Relaxed structures from a DFT study of an O vacancy in amorphous In-Ga-Zn oxide (In:Ga:Zn = 1:4:1)

They can include metastable forms and reference structures, such as a clean host or a free molecule. Learned potentials proposed many of the starting structures, and made any amorphous part.

A periodic cell (Ga48In12O101Zn12), relaxed in HSE06:
173
Lattice="12.8856 0 0 0 12.8856 0 0 0 12.8856" pbc="T T T"
Ga 5.547 3.284 0.025
In 11.88 8.322 0.016
In 1.865 3.477 0.105
O 9.773 4.433 0.121
O 12.242 3.059 0.194
Ga 1.941 7.959 0.231
O 4.541 12.225 0.236
Ga 6.311 0.181 0.436
O 7.397 3.46 0.461
O 3.959 4.192 0.485
Ga 9.028 2.581 0.615
O 5.828 8.456 0.61
O 8.387 0.778 0.734
Ga 1.773 10.873 0.829
Ga 11.406 11.688 0.933
O 5.41 1.689 1.035
O 3.603 6.806 0.976
O 2.858 9.368 0.992
O 12.353 0.383 1.145
O 12.787 10.437 1.201
Ga 10.254 6.085 1.256
O 0.597 7.601 1.428
O 8.188 9.006 1.397
Zn 6.46 10.052 1.633
Ga 7.393 7.274 1.675
O 6.867 11.853 1.725
In 3.735 0.687 1.807
O 1.561 4.666 1.835
O 10.819 7.941 1.778
Ga 4.388 8.275 1.779
O 9.897 11.266 1.843
O 2.083 2.026 1.85
Ga 11.687 3.279 2.019
O 2.068 12.265 1.953
O 10.096 2.391 2.138
O 11.599 5.108 2.124
Zn 3.521 5.226 2.138
Ga 8.556 12.471 2.144
O 8.738 6.047 2.38
Ga 0.756 0.71 2.48
Zn 0.385 6.002 2.747
O 5.938 6.861 2.747
Zn 9.732 9.399 2.738
In 12.741 9.086 2.922
O 5.023 9.57 2.866
O 12.862 2.416 3.194
Ga 1.644 3.417 3.247
O 3.476 3.986 3.711
O 4.148 1.199 3.794
O 8.491 0.185 3.866
O 6.173 3.944 3.872
Zn 9.793 1.688 3.968
O 2.98 6.863 3.965
O 8.757 8.277 4.016
O 11.252 10.043 3.95
Ga 9.182 6.546 4.086
O 1.51 9.8 4.057
O 0.193 7.42 4.18
O 0.763 0.116 4.309
Ga 4.906 2.769 4.442
O 1.119 4.737 4.5
Ga 6.06 6.564 4.532
In 4.903 10.007 4.815
O 3.565 11.627 4.784
O 9.23 3.346 4.868
Ga 2.037 8.171 4.859
Ga 1.74 11.5 4.877
Ga 7.524 3.86 5.007
Ga 3.002 5.311 5.021
O 10.631 5.973 5.002
O 10.985 0.798 5.161
O 7.75 5.835 5.19
Ga 4.755 0.107 5.264
O 6.13 11.604 5.327
Ga 7.881 12.125 5.331
O 6.083 1.447 5.433
O 6.209 8.272 5.442
Ga 12.716 1.45 5.477
O 8.902 10.599 5.6
Ga 12.056 7.117 5.665
Zn 8.071 8.867 5.715
Ga 10.77 10.318 5.673
O 11.909 3.253 5.841
O 4.83 5.863 5.775
Ga 10.444 4.3 5.918
O 3.615 8.842 5.916
O 1.449 2.433 5.991
O 4.23 3.312 6.21
Ga 0.595 4.189 6.303
O 11.224 8.599 6.42
O 1.244 7.991 6.594
O 1.405 11.195 6.685
O 7.029 3.713 6.796
O 2.295 5.122 6.766
O 3.812 0.615 6.939
O 12.493 5.808 6.856
O 8.267 0.09 6.994
Ga 2.955 2.262 7.01
In 10.367 0.357 7.094
Zn 6.843 1.768 7.135
Ga 5.359 4.512 7.141
O 11.208 11.355 7.105
Ga 8.189 5.92 7.173
In 5.162 7.711 7.186
O 8.685 7.697 7.196
O 12.522 0.859 7.395
O 9.6 4.812 7.496
In 2.446 9.618 7.499
Ga 1.881 6.636 7.687
O 6.457 6.095 7.835
Ga 10.321 8.18 7.953
O 4.204 10.859 7.975
Zn 0.106 11.842 8.014
O 0.052 3.809 8.298
O 3.45 7.455 8.302
Ga 3.431 12.462 8.399
O 10.34 1.998 8.518
O 6.307 8.955 8.549
Ga 12.185 2.211 8.602
Ga 12.108 5.451 8.706
Ga 7.629 12.282 8.758
O 2.766 2.413 8.875
O 5.034 4.254 8.943
O 6.899 1.175 8.962
O 9.528 9.442 9.032
O 11.101 6.985 9.064
Ga 5.712 10.664 9.064
O 0.903 6.268 9.207
O 1.782 12.639 9.166
Ga 7.907 8.611 9.435
O 2.148 9.502 9.518
O 12.456 10.927 9.782
O 9.158 12.277 9.816
In 9.473 3.205 9.876
O 8.193 6.873 9.914
In 6.364 5.635 9.957
Ga 1.711 1.334 10.093
Ga 3.841 3.349 10.099
Zn 3.509 8.253 10.126
O 4.315 12.845 10.089
O 12.751 1.584 10.29
O 11.06 4.588 10.281
Ga 5.811 1.044 10.417
In 10.494 10.767 10.377
Zn 9.964 6.407 10.534
O 8.015 4.365 10.588
O 4.761 10.188 10.714
Ga 1.009 10.265 10.683
Ga 1.661 5.809 10.759
O 5.059 7.164 10.81
O 3.229 4.865 10.91
O 5.205 2.592 11.143
O 7.593 9.341 11.163
O 2.454 2.173 11.507
Ga 3.9 11.638 11.519
O 6.864 0.107 11.571
Zn 8.857 0.223 11.608
O 2.583 7.178 11.586
Zn 5.794 8.786 11.63
O 9.783 2.024 11.697
O 0.624 4.924 11.92
O 0.659 8.934 11.922
O 10.291 9.301 11.947
O 2.066 11.337 11.891
In 11.758 1.245 12.103
Ga 11.661 4.633 12.096
O 5.981 5.139 12.087
O 10.844 12.199 12.085
Ga 4.254 5.963 12.174
O 11.049 6.457 12.316
Ga 7.943 4.958 12.388
Ga 8.653 8.681 12.495
O 8.208 6.806 12.861

A periodic cell (Ga48In12O101Zn12), relaxed in r2SCAN:
173
Lattice="12.8856 0 0 0 12.8856 0 0 0 12.8856" pbc="T T T"
Ga 5.52 3.28 0.014
In 11.885 8.343 0.023
In 1.817 3.431 0.123
O 9.76 4.442 0.126
O 12.224 3.074 0.232
Ga 1.95 7.925 0.235
O 4.547 12.194 0.243
Ga 6.308 0.179 0.43
O 7.382 3.446 0.444
O 3.924 4.175 0.487
Ga 9.028 2.58 0.601
O 5.819 8.429 0.613
O 8.382 0.774 0.717
Ga 1.776 10.852 0.836
Ga 11.398 11.688 0.923
O 5.398 1.688 1.027
O 3.586 6.783 0.99
O 2.86 9.345 0.992
O 12.33 0.384 1.17
O 12.769 10.414 1.167
Ga 10.244 6.1 1.265
O 0.593 7.58 1.428
O 8.18 9.02 1.383
Ga 7.363 7.289 1.643
Zn 6.435 10.061 1.6
O 6.855 11.856 1.735
In 3.711 0.678 1.791
O 10.817 7.959 1.801
Ga 4.392 8.231 1.823
O 9.882 11.258 1.823
O 2.062 2.017 1.934
O 1.529 4.646 1.855
O 2.05 12.24 1.973
O 10.069 2.395 2.146
Ga 11.663 3.288 2.056
Zn 3.485 5.206 2.142
Ga 8.551 12.476 2.138
O 11.571 5.121 2.161
O 8.712 6.066 2.371
Ga 0.739 0.698 2.5
O 5.908 6.872 2.735
Zn 9.715 9.427 2.733
Zn 0.376 5.999 2.751
O 5.009 9.589 2.849
In 12.719 9.081 2.918
O 12.819 2.411 3.246
Ga 1.624 3.403 3.286
O 3.471 3.991 3.725
O 4.148 1.206 3.792
O 8.479 0.205 3.856
O 6.159 3.992 3.89
O 2.983 6.869 3.94
O 11.246 10.085 3.941
Zn 9.801 1.684 3.968
O 8.764 8.307 4.017
O 1.506 9.805 4.048
Ga 9.189 6.572 4.074
O 0.196 7.417 4.177
O 0.754 0.114 4.324
Ga 4.901 2.781 4.44
O 1.109 4.75 4.52
Ga 6.066 6.555 4.518
Ga 2.034 8.174 4.843
In 4.912 10.014 4.809
O 3.564 11.634 4.789
O 9.252 3.356 4.858
Ga 1.739 11.501 4.876
Ga 7.543 3.865 4.99
Ga 2.995 5.325 5.024
O 10.632 5.991 5.005
O 10.972 0.78 5.161
O 7.763 5.849 5.183
Ga 4.756 0.12 5.261
O 6.13 11.618 5.34
Ga 7.879 12.148 5.327
O 6.093 1.466 5.42
O 6.221 8.28 5.422
Ga 12.704 1.454 5.468
O 8.906 10.626 5.607
Ga 12.066 7.132 5.673
Zn 8.073 8.896 5.712
Ga 10.78 10.348 5.671
O 4.822 5.88 5.766
O 11.909 3.25 5.867
Ga 10.455 4.315 5.924
O 3.609 8.835 5.904
O 1.46 2.44 5.999
O 4.238 3.312 6.234
Ga 0.598 4.193 6.327
O 11.241 8.626 6.413
O 1.23 7.987 6.584
O 1.408 11.209 6.69
O 7.058 3.724 6.787
O 2.305 5.121 6.784
O 12.48 5.812 6.862
O 8.246 0.119 6.994
O 3.824 0.626 6.954
Ga 2.952 2.264 7.039
In 10.358 0.358 7.114
Zn 6.836 1.781 7.129
Ga 5.393 4.54 7.095
O 11.212 11.352 7.134
Ga 8.219 5.951 7.163
In 5.161 7.732 7.173
O 8.699 7.731 7.189
O 12.53 0.862 7.382
O 9.623 4.833 7.515
In 2.44 9.613 7.497
Ga 1.877 6.642 7.693
O 6.482 6.128 7.809
Ga 10.336 8.222 7.951
O 4.207 10.853 7.958
Zn 0.112 11.858 8.025
O 0.078 3.83 8.314
O 3.451 7.452 8.307
Ga 3.41 12.447 8.391
O 10.346 2.03 8.485
O 6.305 8.97 8.544
Ga 12.2 2.224 8.583
Ga 12.088 5.467 8.713
Ga 7.61 12.302 8.752
O 2.768 2.399 8.944
O 5.089 4.312 8.902
O 6.875 1.203 8.961
O 9.522 9.492 9.013
O 11.107 7.027 9.075
Ga 5.708 10.679 9.066
O 0.89 6.294 9.211
O 1.764 12.634 9.16
Ga 7.912 8.646 9.422
O 2.16 9.496 9.524
O 12.464 10.92 9.777
O 9.158 12.326 9.79
In 9.467 3.227 9.85
In 6.402 5.698 9.946
O 8.221 6.907 9.902
Ga 3.926 3.416 9.978
Zn 3.509 8.248 10.133
O 4.294 12.827 10.086
Ga 1.708 1.286 10.176
O 12.734 1.591 10.261
O 11.05 4.621 10.28
Ga 5.779 1.037 10.412
In 10.493 10.8 10.37
O 7.997 4.376 10.582
Zn 9.979 6.453 10.557
Ga 1.641 5.779 10.749
Ga 1.006 10.245 10.688
O 4.757 10.182 10.713
O 5.054 7.163 10.805
O 3.179 4.774 10.916
O 5.113 2.569 11.137
O 7.577 9.367 11.155
Ga 3.883 11.628 11.526
O 6.859 0.117 11.559
Zn 8.86 0.252 11.592
O 2.603 7.124 11.587
Zn 5.782 8.789 11.637
O 9.795 2.042 11.689
O 2.222 1.818 11.807
O 0.603 4.911 11.923
O 0.677 8.878 11.893
O 10.29 9.307 11.932
O 2.056 11.313 11.896
In 11.801 1.257 12.105
Ga 11.639 4.634 12.106
O 5.952 5.121 12.077
O 10.842 12.213 12.074
Ga 4.225 5.936 12.173
O 11.041 6.47 12.33
Ga 7.932 4.957 12.386
Ga 8.649 8.698 12.48
O 8.184 6.813 12.833

A periodic cell (Ga48In12O101Zn12), relaxed in HSE06:
173
Lattice="12.8856 0 0 0 12.8856 0 0 0 12.8856" pbc="T T T"
Ga 5.522 3.275 0
In 11.877 8.327 0.022
In 1.83 3.436 0.121
O 9.754 4.44 0.125
O 12.213 3.069 0.217
Ga 1.94 7.931 0.232
O 4.537 12.199 0.248
Ga 6.298 0.175 0.435
O 7.38 3.442 0.429
O 3.935 4.181 0.471
Ga 9.024 2.58 0.609
O 5.819 8.451 0.613
O 8.384 0.776 0.727
Ga 1.772 10.861 0.836
Ga 11.405 11.692 0.935
O 5.386 1.685 1.012
O 3.601 6.789 0.983
O 2.85 9.348 0.993
O 12.341 0.386 1.169
O 12.778 10.423 1.186
Ga 10.252 6.088 1.26
O 0.593 7.591 1.432
O 8.181 9.012 1.384
Zn 6.444 10.055 1.629
Ga 7.375 7.286 1.652
O 6.863 11.854 1.726
In 3.714 0.685 1.796
O 1.546 4.649 1.841
O 10.817 7.949 1.786
Ga 4.381 8.259 1.79
O 9.892 11.271 1.839
O 2.075 2.02 1.93
Ga 11.667 3.282 2.041
O 2.056 12.253 1.961
O 10.073 2.399 2.142
O 11.584 5.112 2.143
Zn 3.504 5.202 2.131
Ga 8.551 12.477 2.143
O 8.727 6.068 2.366
Ga 0.746 0.706 2.499
O 5.932 6.871 2.741
Zn 9.727 9.415 2.73
Zn 0.38 5.999 2.75
In 12.736 9.087 2.922
O 5.01 9.57 2.864
O 12.834 2.418 3.221
Ga 1.633 3.41 3.268
O 3.475 3.991 3.724
O 4.16 1.193 3.789
O 8.476 0.198 3.863
O 6.174 3.928 3.864
O 11.254 10.058 3.947
Zn 9.784 1.692 3.968
O 2.977 6.876 3.966
O 8.753 8.302 4.011
Ga 9.183 6.572 4.068
O 1.503 9.808 4.062
O 0.195 7.427 4.183
O 0.753 0.121 4.325
Ga 4.903 2.764 4.448
O 1.116 4.744 4.506
Ga 6.066 6.601 4.526
O 9.243 3.371 4.845
In 4.895 10.02 4.81
O 3.554 11.634 4.802
Ga 2.032 8.18 4.861
Ga 1.73 11.505 4.888
Ga 7.537 3.878 4.982
Ga 2.998 5.324 5.016
O 10.63 5.998 4.988
O 10.97 0.807 5.164
O 7.752 5.856 5.171
Ga 4.746 0.114 5.273
O 6.123 11.61 5.332
Ga 7.87 12.144 5.334
O 6.073 1.447 5.447
O 6.213 8.297 5.439
Ga 12.703 1.463 5.476
O 8.906 10.627 5.596
Ga 12.051 7.134 5.663
Zn 8.075 8.898 5.71
Ga 10.775 10.341 5.67
O 11.909 3.265 5.844
O 4.837 5.879 5.757
Ga 10.452 4.321 5.902
O 3.617 8.85 5.92
O 1.45 2.444 6.016
O 4.236 3.315 6.235
Ga 0.595 4.2 6.31
O 11.236 8.622 6.42
O 1.248 8 6.599
O 1.399 11.202 6.697
O 7.049 3.723 6.771
O 2.299 5.13 6.767
O 12.491 5.823 6.85
O 8.256 0.105 7.002
O 3.801 0.627 6.959
Ga 2.949 2.272 7.041
In 10.358 0.368 7.098
Zn 6.844 1.785 7.138
Ga 5.395 4.546 7.086
Ga 8.214 5.959 7.146
O 11.205 11.368 7.112
In 5.166 7.736 7.184
O 8.701 7.734 7.186
O 12.511 0.871 7.386
O 9.616 4.848 7.475
In 2.442 9.624 7.501
Ga 1.884 6.644 7.689
O 6.486 6.131 7.806
Ga 10.333 8.212 7.956
O 4.191 10.863 7.981
Zn 0.101 11.859 8.025
O 0.05 3.827 8.296
O 3.463 7.441 8.303
Ga 3.406 12.46 8.405
O 10.329 2.024 8.502
Ga 12.181 2.226 8.589
O 6.305 8.972 8.552
Ga 12.097 5.467 8.697
Ga 7.617 12.297 8.766
O 2.774 2.415 8.945
O 5.101 4.322 8.897
O 6.873 1.189 8.966
O 9.533 9.474 9.031
O 11.104 7.007 9.065
Ga 5.697 10.677 9.076
O 0.901 6.272 9.205
O 1.761 12.658 9.165
Ga 7.912 8.651 9.431
O 2.145 9.481 9.518
O 12.457 10.913 9.786
O 9.15 12.294 9.823
In 9.481 3.202 9.897
In 6.409 5.699 9.943
O 8.21 6.914 9.907
Ga 3.937 3.429 9.972
Zn 3.501 8.234 10.127
O 4.294 12.823 10.096
Ga 1.7 1.312 10.17
O 12.725 1.6 10.267
O 11.053 4.604 10.283
Ga 5.778 1.029 10.415
In 10.497 10.788 10.386
Zn 9.972 6.42 10.537
O 8.026 4.392 10.577
Ga 1.002 10.234 10.687
O 4.751 10.181 10.72
Ga 1.644 5.774 10.751
O 5.053 7.156 10.81
O 3.191 4.788 10.905
O 5.117 2.569 11.123
O 7.581 9.359 11.163
Ga 3.882 11.625 11.532
O 6.853 0.125 11.571
Zn 8.857 0.237 11.614
O 2.59 7.124 11.591
Zn 5.785 8.784 11.633
O 9.797 2.028 11.703
O 2.213 1.846 11.796
O 0.612 4.897 11.918
O 0.661 8.883 11.907
O 10.289 9.301 11.943
O 2.058 11.297 11.894
In 11.801 1.25 12.108
Ga 11.647 4.63 12.101
O 5.958 5.113 12.055
O 10.86 12.209 12.085
Ga 4.233 5.934 12.167
O 11.043 6.458 12.328
Ga 7.93 4.955 12.384
Ga 8.647 8.688 12.486
O 8.173 6.809 12.838
